Relaxed structures: Pm-3m SrTiO3(100) on P3m1 CuScS2(11-20)

5 cells of SrTiO3(100) on 2 of CuScS2(11-20), with [02-1] along [1-101]; the film is strained by +4.6% and −3.0% in the plane and −0.2% along its normal. The learned potential PET-MAD placed the film on the substrate, for up to three pairs of terminations. DFT then relaxed up to 6 Å on each side of the interface, with the rest of the substrate held and the rest of the film rigid, and the same atoms of each slab alone.

The interface (24 Cu, 75 O, 48 S, 24 Sc, 25 Sr and 25 Ti atoms), relaxed in r2SCAN+rVV10:
221
Lattice="5.9824 6.4514 0 -5.9824 6.4514 0 0 0 53.76" pbc="T T F"
S 2.244 3.056 6.677
S 2.244 9.508 6.677
S -1.03 5.465 6.751
S 4.952 5.466 6.751
Sc -2.444 7.496 7.125
Sc 3.538 7.496 7.125
Cu 0.232 3.691 7.338
Cu 0.232 10.143 7.338
Sc -2.484 4.257 8.505
Sc 3.498 4.257 8.505
Cu -0.111 6.39 8.623
Cu 5.872 6.39 8.623
S -0.861 2.169 8.673
S -0.861 8.62 8.673
S -3.842 6.4 8.762
S 2.14 6.4 8.762
S 2.211 3.226 10.529
S 2.211 9.678 10.529
Cu -0.035 3.249 10.562
S -0.929 5.377 10.554
Sc -2.447 7.525 10.606
Sc 3.535 7.525 10.606
Cu -0.035 9.701 10.562
S -0.929 11.828 10.554
S -0.899 2.151 12.403
Sc -2.453 4.301 12.403
Sc 3.53 4.301 12.403
S -3.802 6.451 12.403
Cu -0.07 6.451 12.403
S 2.18 6.451 12.403
Cu 5.912 6.451 12.403
S -0.899 8.602 12.403
Cu -0.07 3.226 14.265
S 2.18 3.226 14.265
S -0.899 5.376 14.265
Sc -2.453 7.527 14.265
Sc 3.53 7.527 14.265
Cu -0.07 9.677 14.265
S 2.18 9.677 14.265
S -0.899 11.828 14.265
S -0.899 2.151 16.128
Sc -2.453 4.301 16.128
Sc 3.53 4.301 16.128
S -3.802 6.451 16.128
Cu -0.07 6.451 16.128
S 2.18 6.451 16.128
Cu 5.912 6.451 16.128
S -0.899 8.602 16.128
Cu -0.07 3.226 17.99
S 2.18 3.226 17.99
S -0.899 5.376 17.99
Sc -2.453 7.527 17.99
Sc 3.53 7.527 17.99
Cu -0.07 9.677 17.99
S 2.18 9.677 17.99
S -0.899 11.828 17.99
S -0.899 2.151 19.852
Sc -2.453 4.301 19.852
Sc 3.53 4.301 19.852
S -3.802 6.451 19.852
Cu -0.07 6.451 19.852
S 2.18 6.451 19.852
Cu 5.912 6.451 19.852
S -0.899 8.602 19.852
Cu -0.07 3.226 21.715
S 2.18 3.226 21.715
S -0.899 5.376 21.715
Sc -2.453 7.527 21.715
Sc 3.53 7.527 21.715
Cu -0.07 9.677 21.715
S 2.18 9.677 21.715
S -0.899 11.828 21.715
S -0.883 8.603 23.545
S -0.906 2.145 23.584
Sc -2.47 4.306 23.564
Sc 3.538 4.31 23.586
S -3.807 6.448 23.552
Cu -0.083 6.437 23.621
S 2.166 6.444 23.575
Cu 5.907 6.434 23.611
S 2.208 3.219 25.434
S -0.983 5.321 25.443
Sc 3.514 7.542 25.442
Sc -2.396 7.554 25.367
Cu -0.039 9.638 25.436
Cu -0.048 3.174 25.505
S 2.189 9.725 25.461
S -0.904 11.774 25.464
Cu 0.344 6.628 26.645
Cu 0.048 0.461 26.68
S -0.802 8.417 27.23
S -1.153 2.256 27.275
S 2.377 6.177 27.275
S -3.853 6.801 27.303
Sc 3.63 3.947 27.448
Sc -2.688 4.546 27.432
O 2.084 10.334 28.923
O 2.533 3.296 29.022
O -1.386 4.762 29.095
O -1.295 11.36 29.092
Ti -4.032 8.094 29.525
Ti -1.457 3.002 29.62
Ti 3.033 6.024 29.62
Ti 0.553 11.005 29.634
Ti -0.471 7.213 29.67
O -2.322 7.406 29.78
O -4.931 6.289 29.896
O 1.207 6.279 29.876
O 3.648 7.656 29.919
O 0.183 2.49 29.989
O 0.027 8.859 29.987
O -1.889 3.308 31.487
Sr 0.705 4.467 31.541
O 3.162 5.438 31.465
Sr -2.924 5.705 31.505
Sr -1.784 9.589 31.523
O 0.639 10.802 31.512
O -0.624 6.744 31.572
O -3.981 8.266 31.558
Sr 1.857 8.384 31.603
Sr -0.488 0.598 31.652
O 0.019 2.393 33.402
O 1.262 6.24 33.433
O 3.641 7.52 33.419
O 0.03 8.811 33.435
Ti -1.712 3.225 33.484
O 2.438 3.684 33.521
Ti 3.071 5.743 33.479
O -4.744 6.251 33.471
Ti -0.54 7.04 33.468
O -2.358 7.521 33.544
Ti -4.082 8.355 33.453
O 2.409 10.097 33.521
Ti 0.672 10.93 33.498
O -1.15 11.387 33.511
O -1.14 4.96 33.561
O -1.726 3.091 35.421
Sr 0.667 4.381 35.421
Sr -2.923 5.672 35.421
O 3.06 5.672 35.421
O -0.53 6.962 35.421
Sr 5.453 6.962 35.421
O -4.119 8.252 35.421
Sr 1.863 8.252 35.421
Sr -1.726 9.543 35.421
O 0.667 10.833 35.421
O 0.068 2.446 37.368
Ti -1.726 3.091 37.368
O 2.461 3.736 37.368
O -1.128 5.027 37.368
Ti 3.06 5.672 37.368
O -4.717 6.317 37.368
O 1.265 6.317 37.368
Ti -0.53 6.962 37.368
O -2.325 7.607 37.368
O 3.658 7.607 37.368
Ti -4.119 8.252 37.368
O 0.069 8.897 37.368
O 2.461 10.188 37.368
Ti 0.667 10.833 37.368
O -1.128 11.478 37.368
O -1.726 3.091 39.316
Sr 0.667 4.381 39.316
Sr -2.923 5.672 39.316
O 3.06 5.672 39.316
O -0.53 6.962 39.316
Sr 5.453 6.962 39.316
O -4.119 8.252 39.316
Sr 1.863 8.252 39.316
Sr -1.726 9.543 39.316
O 0.667 10.833 39.316
O 0.068 2.446 41.264
Ti -1.726 3.091 41.264
O 2.461 3.736 41.264
O -1.128 5.027 41.264
Ti 3.06 5.672 41.264
O -4.717 6.317 41.264
O 1.265 6.317 41.264
Ti -0.53 6.962 41.264
O -2.325 7.607 41.264
O 3.658 7.607 41.264
Ti -4.119 8.252 41.264
O 0.069 8.897 41.264
O 2.461 10.188 41.264
Ti 0.667 10.833 41.264
O -1.128 11.478 41.264
Sr 0.661 4.433 43.145
Sr -2.929 5.724 43.145
Sr 5.446 7.014 43.145
Sr 1.857 8.304 43.145
Sr -1.732 9.594 43.145
O -1.727 3.061 43.192
O 3.059 5.641 43.192
O -0.531 6.932 43.192
O -4.12 8.222 43.192
O 0.666 10.803 43.192
O 0.043 2.389 45.133
O 1.239 6.26 45.133
O -2.35 7.55 45.133
O 2.436 10.131 45.133
O -1.154 11.421 45.133
Ti -1.726 3.189 45.193
O 2.439 3.689 45.157
O -1.151 4.979 45.157
Ti 3.059 5.77 45.193
O -4.74 6.269 45.157
Ti -0.53 7.06 45.193
O 3.635 7.56 45.157
Ti -4.119 8.351 45.193
O 0.046 8.85 45.157
Ti 0.666 10.931 45.193
Sr -0.54 0.628 46.886
Sr 0.656 4.499 46.886
Sr -2.933 5.789 46.886
Sr 1.852 8.37 46.886
Sr -1.737 9.66 46.886
O -1.728 3.019 47.086
O 3.058 5.6 47.086
O -0.532 6.89 47.086
O -4.121 8.181 47.086
O 0.665 10.761 47.086

The strained slab of Pm-3m SrTiO3(100) alone (75 O, 25 Sr and 25 Ti atoms), relaxed in r2SCAN+rVV10:
125
Lattice="5.9824 6.4514 0 -5.9824 6.4514 0 0 0 30.72" pbc="T T F"
O 0.035 2.357 6.57
O 1.231 6.228 6.571
O -2.358 7.518 6.57
O 2.428 10.099 6.57
O -1.161 11.389 6.571
Ti -1.713 3.226 6.755
O 2.431 3.63 6.768
O -1.159 4.92 6.768
Ti 3.072 5.807 6.755
O -4.748 6.21 6.768
Ti -0.517 7.097 6.755
O 3.627 7.501 6.767
Ti -4.106 8.387 6.755
O 0.038 8.791 6.767
Ti 0.68 10.968 6.755
Sr -0.526 0.617 8.499
Sr 0.67 4.488 8.5
Sr -2.919 5.778 8.5
Sr 1.867 8.358 8.499
Sr -1.722 9.649 8.5
O -1.735 3.037 8.596
O 3.051 5.618 8.596
O -0.539 6.909 8.597
O -4.128 8.199 8.596
O 0.658 10.779 8.597
O 0.033 2.353 10.548
O 1.229 6.224 10.548
O -2.36 7.514 10.548
O 2.426 10.095 10.548
O -1.164 11.385 10.548
Ti -1.717 3.207 10.56
O 2.44 3.66 10.551
O -1.149 4.95 10.551
Ti 3.069 5.787 10.56
O -4.739 6.24 10.551
Ti -0.521 7.077 10.559
O 3.636 7.531 10.551
Ti -4.11 8.368 10.56
O 0.047 8.821 10.551
Ti 0.676 10.948 10.56
O -1.724 3.099 12.49
Sr 0.669 4.39 12.49
Sr -2.92 5.68 12.49
O 3.062 5.68 12.49
O -0.527 6.97 12.49
Sr 5.455 6.97 12.49
O -4.117 8.261 12.49
Sr 1.866 8.261 12.49
Sr -1.724 9.551 12.49
O 0.669 10.841 12.49
O 0.071 2.454 14.438
Ti -1.724 3.099 14.438
O 2.464 3.744 14.438
O -1.126 5.035 14.438
Ti 3.062 5.68 14.438
O -4.715 6.325 14.438
O 1.267 6.325 14.438
Ti -0.527 6.97 14.438
O -2.322 7.615 14.438
O 3.66 7.615 14.438
Ti -4.117 8.261 14.438
O 0.071 8.906 14.438
O 2.464 10.196 14.438
Ti 0.669 10.841 14.438
O -1.126 11.486 14.438
O -1.724 3.099 16.385
Sr 0.669 4.39 16.385
Sr -2.92 5.68 16.385
O 3.062 5.68 16.385
O -0.527 6.97 16.385
Sr 5.455 6.97 16.385
O -4.117 8.261 16.385
Sr 1.866 8.261 16.385
Sr -1.724 9.551 16.385
O 0.669 10.841 16.385
O 0.071 2.454 18.333
Ti -1.724 3.099 18.333
O 2.464 3.744 18.333
O -1.126 5.035 18.333
Ti 3.062 5.68 18.333
O -4.715 6.325 18.333
O 1.267 6.325 18.333
Ti -0.527 6.97 18.333
O -2.322 7.615 18.333
O 3.66 7.615 18.333
Ti -4.117 8.261 18.333
O 0.071 8.906 18.333
O 2.464 10.196 18.333
Ti 0.669 10.841 18.333
O -1.126 11.486 18.333
Sr 0.663 4.441 20.214
Sr -2.926 5.732 20.214
Sr 5.449 7.022 20.214
Sr 1.859 8.312 20.214
Sr -1.73 9.603 20.214
O -1.725 3.069 20.261
O 3.061 5.65 20.261
O -0.528 6.94 20.261
O -4.118 8.23 20.261
O 0.668 10.811 20.261
O 0.045 2.397 22.202
O 2.441 3.697 22.226
O -1.148 4.987 22.226
O -4.738 6.278 22.226
O 1.242 6.268 22.202
O -2.348 7.559 22.202
O 3.638 7.568 22.226
O 0.048 8.858 22.226
O 2.438 10.139 22.202
O -1.151 11.429 22.202
Ti -1.724 3.198 22.262
Ti 3.062 5.778 22.262
Ti -0.528 7.068 22.262
Ti -4.117 8.359 22.262
Ti 0.669 10.939 22.262
Sr -0.538 0.636 23.955
Sr 0.658 4.507 23.955
Sr -2.931 5.798 23.955
Sr 1.855 8.378 23.955
Sr -1.734 9.668 23.955
O -1.726 3.028 24.155
O 3.06 5.608 24.155
O -0.529 6.898 24.155
O -4.119 8.189 24.155
O 0.667 10.769 24.155

The interface (24 Cu, 75 O, 48 S, 24 Sc, 25 Sr and 25 Ti atoms), relaxed in r2SCAN+rVV10:
221
Lattice="5.9824 6.4514 0 -5.9824 6.4514 0 0 0 56" pbc="T T F"
S 2.244 3.056 7.611
S 2.244 9.508 7.611
S -1.03 5.465 7.685
S 4.952 5.466 7.685
Sc -2.444 7.496 8.059
Sc 3.538 7.496 8.059
Cu 0.232 3.691 8.271
Cu 0.232 10.143 8.271
Sc -2.484 4.257 9.439
Sc 3.498 4.257 9.439
S -0.861 2.169 9.607
Cu -0.111 6.39 9.557
Cu 5.872 6.39 9.557
S -0.861 8.62 9.607
S -3.842 6.4 9.696
S 2.14 6.4 9.696
Cu -0.035 3.249 11.496
S 2.211 3.226 11.463
S -0.929 5.377 11.487
Sc -2.447 7.525 11.539
Sc 3.535 7.525 11.539
Cu -0.035 9.701 11.496
S 2.211 9.678 11.463
S -0.929 11.828 11.487
S -0.899 2.151 13.337
Sc -2.453 4.301 13.337
Sc 3.53 4.301 13.337
S -3.802 6.451 13.337
Cu -0.07 6.451 13.337
S 2.18 6.451 13.337
Cu 5.912 6.451 13.337
S -0.899 8.602 13.337
Cu -0.07 3.226 15.199
S 2.18 3.226 15.199
S -0.899 5.376 15.199
Sc -2.453 7.527 15.199
Sc 3.53 7.527 15.199
Cu -0.07 9.677 15.199
S 2.18 9.677 15.199
S -0.899 11.828 15.199
S -0.899 2.151 17.061
Sc -2.453 4.301 17.061
Sc 3.53 4.301 17.061
S -3.802 6.451 17.061
Cu -0.07 6.451 17.061
S 2.18 6.451 17.061
Cu 5.912 6.451 17.061
S -0.899 8.602 17.061
Cu -0.07 3.226 18.924
S 2.18 3.226 18.924
S -0.899 5.376 18.924
Sc -2.453 7.527 18.924
Sc 3.53 7.527 18.924
Cu -0.07 9.677 18.924
S 2.18 9.677 18.924
S -0.899 11.828 18.924
S -0.899 2.151 20.786
Sc -2.453 4.301 20.786
Sc 3.53 4.301 20.786
S -3.802 6.451 20.786
Cu -0.07 6.451 20.786
S 2.18 6.451 20.786
Cu 5.912 6.451 20.786
S -0.899 8.602 20.786
Cu -0.07 3.226 22.648
S 2.18 3.226 22.648
S -0.899 5.376 22.648
Sc -2.453 7.527 22.648
Sc 3.53 7.527 22.648
Cu -0.07 9.677 22.648
S 2.18 9.677 22.648
S -0.899 11.828 22.648
Cu -0.036 0.046 24.468
S -0.915 2.158 24.497
Sc -2.439 4.311 24.46
Sc 3.519 4.295 24.502
S 2.184 6.437 24.514
S -3.776 6.463 24.52
S -0.92 8.592 24.483
Cu -0.071 6.435 24.559
S 2.107 9.604 26.239
Cu -0.108 9.658 26.341
Cu -0.006 3.148 26.407
S 2.248 3.254 26.449
S -0.982 5.308 26.376
Sc -2.419 7.548 26.434
S -0.818 11.857 26.363
Sc 3.512 7.506 26.457
Cu 0.23 0.666 27.397
Cu 0.273 6.679 27.548
Sc -2.787 4.324 28.103
S -1.063 2.285 28.235
Sc 3.862 4.265 28.196
S -0.785 8.523 28.219
S 2.288 6.303 28.308
S -3.828 6.638 28.351
O -3.285 4.063 29.899
O -1.678 10.779 30.093
Sr 5.762 6.387 30.631
Sr 1.277 8.671 30.606
Sr -2.413 7.731 30.743
O -0.098 6.296 30.84
O 1.152 2.62 30.869
O 3.575 7.651 30.95
Sr -1.205 3.583 30.98
Sr 2.195 5.066 30.988
O 0.523 10.947 32.227
Ti 1.163 2.346 32.642
O -2.009 5.721 32.584
Ti -0.114 6.253 32.637
O -4.275 6.99 32.586
O -0.656 8.429 32.55
Ti 3.528 7.523 32.724
O -3.002 9.654 32.704
Ti -3.701 4.932 32.82
O 4.149 5.715 32.813
O 1.69 6.981 32.816
O 2.862 9.624 32.823
Ti -1.212 10.211 32.785
O -0.666 1.88 32.865
O 0.466 4.47 32.864
O -3.795 5.09 34.633
O -1.116 10.219 34.62
O 1.202 2.452 34.718
Sr -1.225 3.68 34.705
Sr 2.265 5.031 34.683
O -0.187 6.432 34.706
Sr 5.882 6.438 34.721
Sr -2.475 7.617 34.689
Sr 1.13 8.753 34.703
O 3.51 7.652 34.751
O -0.675 1.827 36.63
Ti 1.12 2.473 36.63
O 0.521 4.408 36.63
Ti -3.666 5.053 36.63
O -1.871 5.698 36.63
O 4.111 5.698 36.63
Ti -0.077 6.343 36.63
O -4.264 6.989 36.63
O 1.718 6.989 36.63
Ti 3.513 7.634 36.63
O -0.675 8.279 36.63
O -3.068 9.569 36.63
O 2.915 9.569 36.63
Ti -1.273 10.214 36.63
O 0.522 10.86 36.63
O 1.12 2.473 38.578
Sr -1.273 3.763 38.578
O -3.666 5.053 38.578
Sr 2.316 5.053 38.578
O -0.077 6.343 38.578
Sr -2.47 7.634 38.578
O 3.513 7.634 38.578
Sr 1.12 8.924 38.578
O -1.273 10.214 38.578
Sr -0.077 12.795 38.578
O -0.675 1.827 40.525
Ti 1.12 2.473 40.525
O 0.521 4.408 40.525
Ti -3.666 5.053 40.525
O -1.871 5.698 40.525
O 4.111 5.698 40.525
Ti -0.077 6.343 40.525
O -4.264 6.989 40.525
O 1.718 6.989 40.525
Ti 3.513 7.634 40.525
O -0.675 8.279 40.525
O -3.068 9.569 40.525
O 2.915 9.569 40.525
Ti -1.273 10.214 40.525
O 0.522 10.86 40.525
O 1.12 2.473 42.473
Sr -1.273 3.763 42.473
O -3.666 5.053 42.473
Sr 2.316 5.053 42.473
O -0.077 6.343 42.473
Sr -2.47 7.634 42.473
O 3.513 7.634 42.473
Sr 1.12 8.924 42.473
O -1.273 10.214 42.473
Sr -0.077 12.795 42.473
O -0.709 1.919 44.419
Ti 1.13 2.38 44.395
O 2.88 3.209 44.419
O 0.5 4.487 44.401
Ti -3.656 4.96 44.395
O -1.906 5.79 44.419
O 4.089 5.778 44.401
Ti -0.066 6.251 44.395
O -4.286 7.068 44.401
O 1.683 7.08 44.419
Ti 3.523 7.541 44.395
O -0.697 8.358 44.401
O 2.892 9.648 44.401
Ti -1.263 10.121 44.395
O 0.487 10.951 44.419
O 1.123 2.459 46.36
O -3.663 5.04 46.36
O -0.074 6.33 46.36
O 3.515 7.62 46.36
O -1.27 10.201 46.36
Sr -1.276 3.811 46.456
Sr 2.314 5.101 46.456
Sr 5.903 6.391 46.456
Sr -2.472 7.682 46.456
Sr 1.118 8.972 46.456
Ti 1.105 2.607 48.201
O 0.541 4.309 48.201
Ti -3.682 5.187 48.201
O 4.131 5.6 48.201
Ti -0.092 6.477 48.201
O -4.245 6.89 48.201
Ti 3.497 7.768 48.201
O -0.655 8.18 48.201
O 2.934 9.471 48.201
Ti -1.288 10.348 48.201
O -0.648 1.743 48.389
O -1.845 5.614 48.389
O 1.744 6.904 48.389
O -3.041 9.485 48.389
O 0.548 10.775 48.389

The strained slab of Pm-3m SrTiO3(100) alone (75 O, 25 Sr and 25 Ti atoms), relaxed in r2SCAN+rVV10:
125
Lattice="5.9824 6.4514 0 -5.9824 6.4514 0 0 0 30.72" pbc="T T F"
O 1.114 2.417 6.563
O -3.672 4.998 6.563
O -0.084 6.286 6.563
O 3.506 7.578 6.563
O -1.281 10.158 6.562
Sr -1.281 3.883 6.768
Sr 2.308 5.172 6.768
Sr 5.897 6.464 6.768
Sr -2.479 7.754 6.768
Sr 1.111 9.044 6.768
O -0.659 1.777 8.517
Ti 1.101 2.576 8.462
O 0.534 4.368 8.501
Ti -3.685 5.157 8.461
O -1.855 5.648 8.518
O 4.124 5.659 8.501
Ti -0.095 6.447 8.461
O -4.252 6.949 8.501
O 1.734 6.938 8.517
Ti 3.494 7.737 8.461
O -0.662 8.239 8.5
O -3.052 9.519 8.518
O 2.927 9.53 8.5
Ti -1.292 10.318 8.461
O 0.538 10.809 8.517
O 1.111 2.456 10.459
Sr -1.282 3.818 10.509
O -3.675 5.037 10.459
Sr 2.308 5.109 10.509
O -0.085 6.327 10.459
Sr 5.897 6.398 10.509
O 3.504 7.617 10.458
Sr -2.478 7.688 10.509
Sr 1.111 8.979 10.509
O -1.282 10.198 10.459
O -0.686 1.838 12.392
Ti 1.109 2.483 12.392
O 0.511 4.419 12.392
Ti -3.677 5.064 12.392
O -1.882 5.709 12.392
O 4.1 5.709 12.392
Ti -0.088 6.354 12.392
O -4.275 6.999 12.392
O 1.707 6.999 12.392
Ti 3.502 7.644 12.392
O -0.686 8.29 12.392
O -3.079 9.58 12.392
O 2.904 9.58 12.392
Ti -1.284 10.225 12.392
O 0.51 10.87 12.392
O 1.109 2.483 14.34
Sr -1.284 3.774 14.34
O -3.677 5.064 14.34
Sr 2.305 5.064 14.34
O -0.088 6.354 14.34
Sr -2.481 7.644 14.34
O 3.502 7.644 14.34
Sr 1.109 8.935 14.34
O -1.284 10.225 14.34
Sr -0.088 12.806 14.34
O -0.686 1.838 16.288
Ti 1.109 2.483 16.288
O 0.511 4.419 16.288
Ti -3.677 5.064 16.288
O -1.882 5.709 16.288
O 4.1 5.709 16.288
Ti -0.088 6.354 16.288
O -4.275 6.999 16.288
O 1.707 6.999 16.288
Ti 3.502 7.644 16.288
O -0.686 8.29 16.288
O -3.079 9.58 16.288
O 2.904 9.58 16.288
Ti -1.284 10.225 16.288
O 0.51 10.87 16.288
O 1.109 2.483 18.235
Sr -1.284 3.774 18.235
O -3.677 5.064 18.235
Sr 2.305 5.064 18.235
O -0.088 6.354 18.235
Sr -2.481 7.644 18.235
O 3.502 7.644 18.235
Sr 1.109 8.935 18.235
O -1.284 10.225 18.235
Sr -0.088 12.806 18.235
O -0.72 1.93 20.182
Ti 1.119 2.39 20.157
O 2.869 3.22 20.182
O 0.488 4.498 20.163
Ti -3.667 4.971 20.157
O -1.917 5.801 20.182
O 4.078 5.788 20.163
Ti -0.077 6.261 20.157
O -4.298 7.079 20.163
O 1.673 7.091 20.182
Ti 3.512 7.552 20.157
O -0.708 8.369 20.163
O 2.881 9.659 20.163
Ti -1.274 10.132 20.157
O 0.476 10.962 20.182
O 1.112 2.47 22.122
O -3.674 5.05 22.122
O -0.085 6.34 22.122
O 3.504 7.631 22.122
O -1.281 10.211 22.122
Sr -1.287 3.821 22.218
Sr 2.303 5.112 22.218
Sr 5.892 6.402 22.218
Sr -2.483 7.692 22.218
Sr 1.107 8.982 22.218
Ti 1.093 2.617 23.963
O 0.53 4.32 23.963
Ti -3.692 5.198 23.963
O 4.12 5.61 23.963
Ti -0.103 6.488 23.963
O -4.255 6.901 23.963
Ti 3.486 7.778 23.963
O -0.666 8.191 23.963
O 2.923 9.481 23.963
Ti -1.3 10.359 23.963
O -0.659 1.754 24.151
O -1.856 5.624 24.151
O 1.733 6.915 24.151
O -3.052 9.495 24.151
O 0.537 10.786 24.151
